Relaxed surfaces of MoGeO4 (C2/m)

Miller indices refer to the conventional cell with roughly a = 9.2 Å, b = 5.7 Å, c = 4.6 Å, beta = 92.1°. A slab's termination, or an adsorbate's site, needn't be the most stable one. Unless it was free, the lattice is the bulk crystal's, which may come from another functional.

A (20-1) slab (16 Ge, 16 Mo and 64 O atoms, net moment 2 μB), relaxed in r2SCAN:
96
Lattice="7.0568 0 0 2.5053 10.3811 0 0 0 27.664" pbc="T T F"
O 7.009 8.315 7.043
O 2.335 3.157 7.171
O 3.289 0.503 7.386
O 8.036 5.743 7.366
O 0.814 1.064 8.434
Mo 2.691 1.91 8.407
O 4.628 2.695 8.503
O 6.774 3.613 8.491
Mo 1.607 4.497 8.535
O 3.496 5.31 8.512
O 5.618 6.298 8.546
Mo 7.393 7.295 8.531
O 2.319 7.911 8.543
O 4.513 8.779 8.516
O 5.751 0.073 8.555
Mo 6.455 9.475 8.597
Ge 5.158 4.485 8.782
Ge 2.877 9.664 8.785
Ge 6.232 1.863 8.946
Ge 3.949 7.061 8.984
O 3.321 0.603 9.918
O 8.094 5.871 9.948
O 2.123 3.156 9.962
O 6.867 8.359 10.161
O 5.158 4.514 10.529
O 2.91 9.697 10.536
O 6.268 1.882 10.709
O 3.965 7.081 10.749
Ge 3.347 0.624 11.777
Ge 8.139 5.817 11.792
O 1.625 1.373 11.939
O 3.843 2.425 11.903
O 7.544 4.042 11.932
O 2.764 4.958 11.904
O 8.644 7.631 11.949
O 7.518 10.144 11.938
Ge 2.137 3.178 11.981
O 6.396 6.555 11.985
O 5.214 9.22 11.977
Mo 6.906 0.438 12.099
Mo 5.636 3.354 12.091
Mo 4.641 5.628 12.13
Ge 6.905 8.372 12.053
Mo 3.352 8.555 12.137
O 6.288 1.894 13.405
O 4.013 7.102 13.475
O 5.077 4.501 13.633
O 2.805 9.638 13.646
O 3.359 0.604 13.71
O 8.152 5.844 13.72
O 2.174 3.198 13.903
O 6.939 8.382 13.929
Mo 2.816 1.744 15.229
Mo 1.552 4.659 15.241
Mo 7.611 6.924 15.247
Mo 6.311 9.861 15.24
Ge 6.319 1.923 15.288
O 5.681 0.135 15.404
O 0.925 1.054 15.363
O 4.596 2.668 15.385
O 6.827 3.729 15.35
O 5.739 6.268 15.437
Ge 4.053 7.112 15.388
O 4.555 8.924 15.425
O 3.45 5.349 15.469
O 2.318 7.853 15.466
Ge 5.109 4.471 15.558
Ge 2.814 9.67 15.573
O 2.202 3.206 16.608
O 6.975 8.411 16.638
O 3.264 0.591 16.817
O 8.08 5.784 16.827
O 6.346 1.923 17.189
O 5.156 4.425 17.407
O 4.069 7.146 17.386
O 2.842 9.683 17.429
Ge 2.226 3.231 18.373
Ge 7.003 8.429 18.401
Ge 3.299 0.626 18.568
Ge 8.076 5.809 18.574
Mo 6.776 0.817 18.752
O 1.662 1.511 18.831
O 3.856 2.381 18.81
Mo 5.839 2.997 18.819
O 7.617 3.995 18.809
O 2.683 4.983 18.835
Mo 4.572 5.794 18.816
O 7.481 10.219 18.802
O 6.46 6.681 18.864
O 8.607 7.598 18.851
Mo 3.488 8.382 18.946
O 5.362 9.227 18.915
O 5.198 4.55 19.987
O 2.891 9.791 19.964
O 3.836 7.135 20.181
O 6.229 1.979 20.307

A (11-1) slab (8 Ge, 8 Mo and 32 O atoms), relaxed in r2SCAN:
48
Lattice="5.4252 0 0 -2.3527 6.653 0 0 0 27.4018" pbc="T T F"
O 0.145 1.361 6.739
Ge -0.659 5.246 7.614
O 2.996 1.313 7.744
Mo -0.699 2.188 7.918
O 0.638 3.753 8.114
O 3.499 3.819 8.088
O 2.039 5.774 8.964
Ge 2.059 3.922 9.293
O -0.553 6.058 9.334
Mo 3.455 0.568 9.408
O -0.415 1.743 9.775
O 2.131 2.153 9.978
O 0.65 4.002 10.735
O 3.218 4.33 10.761
Ge 0.811 2.201 11.268
Mo -0.631 5.368 11.287
O 3.314 0.089 11.393
O 0.615 0.358 11.693
O -0.797 2.311 12.296
O 1.909 2.595 12.697
Mo 3.522 3.906 12.723
Ge 4.503 0.487 12.775
O -0.318 4.97 13.199
O 2.255 5.325 13.32
O 3.133 0.526 14.082
O 0.281 0.881 14.203
Ge 0.885 5.364 14.627
Mo 1.866 1.945 14.679
O 3.479 3.256 14.705
O 0.76 3.541 15.106
O -0.653 5.493 15.709
O 2.074 5.762 16.009
Mo 0.594 0.483 16.115
Ge -0.848 3.65 16.133
O 2.17 1.522 16.641
O 4.737 1.849 16.667
O 3.257 3.698 17.424
O 0.378 4.108 17.627
Mo 1.933 5.283 17.993
Ge 3.328 1.929 18.108
O -1.837 6.446 18.068
O 3.349 0.077 18.438
O 1.889 2.032 19.313
O -0.675 2.098 19.288
Mo 0.661 3.663 19.484
O 2.392 4.538 19.658
Ge 0.622 0.606 19.788
O -0.182 4.49 20.663
